Relaxed crystal structures

NdBr2Cl (Pm), relaxed in r2SCAN+rVV10:
{"group": "Pm", "cell": {"a": 7.606, "b": 4.332, "c": 7.783, "beta": 118.71}, "sites": [["Nd", "1a", 0, 0, 0], ["Nd", "1b", 0.3367, 0.5, 0.669], ["Br", "1a", 0.0385, 0, 0.6278], ["Br", "1a", 0.3864, 0, 0.4193], ["Br", "1a", 0.5729, 0, 0.9581], ["Br", "1b", 0.9658, 0.5, 0.2543], ["Cl", "1b", 0.2587, 0.5, 0.0172], ["Cl", "1b", 0.7562, 0.5, 0.7453]]}

NaNdBr4 (P2/c), relaxed in r2SCAN+rVV10:
{"group": "P2/c", "cell": {"a": 6.687, "b": 8.183, "c": 7.233, "beta": 90.05}, "sites": [["Na", "2e", 0, 0.1413, 0.25], ["Nd", "2f", 0.5, 0.6637, 0.25], ["Br", "4g", 0.2439, 0.1119, 0.5775], ["Br", "4g", 0.2581, 0.3961, 0.0777]]}

NaNdBr4 (P-1), relaxed in r2SCAN+rVV10:
{"group": "P-1", "cell": {"a": 6.928, "b": 7.426, "c": 7.156, "alpha": 89.83, "beta": 99.34, "gamma": 88.52}, "sites": [["Nd", "2i", 0.2902, 0.0593, 0.2006], ["Na", "2i", 0.277, 0.4499, 0.6832], ["Br", "2i", 0.0977, 0.3843, 0.2787], ["Br", "2i", 0.0828, 0.1142, 0.7972], ["Br", "2i", 0.4113, 0.7793, 0.4979], ["Br", "2i", 0.4366, 0.7424, 0.9998]]}

NaNdBr4 (P-1), relaxed in r2SCAN:
{"group": "P-1", "cell": {"a": 7.077, "b": 7.498, "c": 7.26, "alpha": 90.23, "beta": 100.42, "gamma": 87.89}, "sites": [["Nd", "2i", 0.2895, 0.0574, 0.2001], ["Na", "2i", 0.275, 0.4518, 0.6833], ["Br", "2i", 0.0954, 0.3755, 0.2879], ["Br", "2i", 0.0738, 0.1198, 0.8056], ["Br", "2i", 0.4127, 0.7814, 0.4975], ["Br", "2i", 0.4454, 0.7476, 0.9987]]}

Nd2GeBr2 (P-3m1), relaxed in r2SCAN+rVV10:
{"group": "P-3m1", "cell": {"a": 4.275, "c": 9.905}, "sites": [["Nd", "2d", "1/3", "2/3", 0.1681], ["Ge", "1a", 0, 0, 0], ["Br", "2d", "1/3", "2/3", 0.653]]}

NdHBr2 (P63/mmc), relaxed in r2SCAN+rVV10:
{"group": "P6_3/mmc", "cell": {"a": 3.977, "c": 14.013}, "sites": [["Nd", "2b", 0, 0, 0.25], ["H", "2c", "1/3", "2/3", 0.25], ["Br", "4f", "1/3", "2/3", 0.611]]}

Na3NdBr6 (R3), relaxed in r2SCAN+rVV10:
{"group": "R3", "cell": {"a": 7.335, "c": 19.923}, "sites": [["Na", "3a", 0, 0, 0], ["Na", "3a", 0, 0, 0.1961], ["Na", "3a", 0, 0, 0.4958], ["Nd", "3a", 0, 0, 0.69], ["Br", "9b", 0.0031, 0.6948, 0.597], ["Br", "9b", 0.0273, 0.3499, 0.7638]]}

Na3NdBr6 (R-3), relaxed in r2SCAN+rVV10:
{"group": "R-3", "cell": {"a": 7.314, "c": 20.192}, "sites": [["Nd", "3a", 0, 0, 0], ["Na", "3b", 0, 0, 0.5], ["Na", "6c", 0, 0, 0.3195], ["Br", "18f", 0.0194, 0.3373, 0.0803]]}
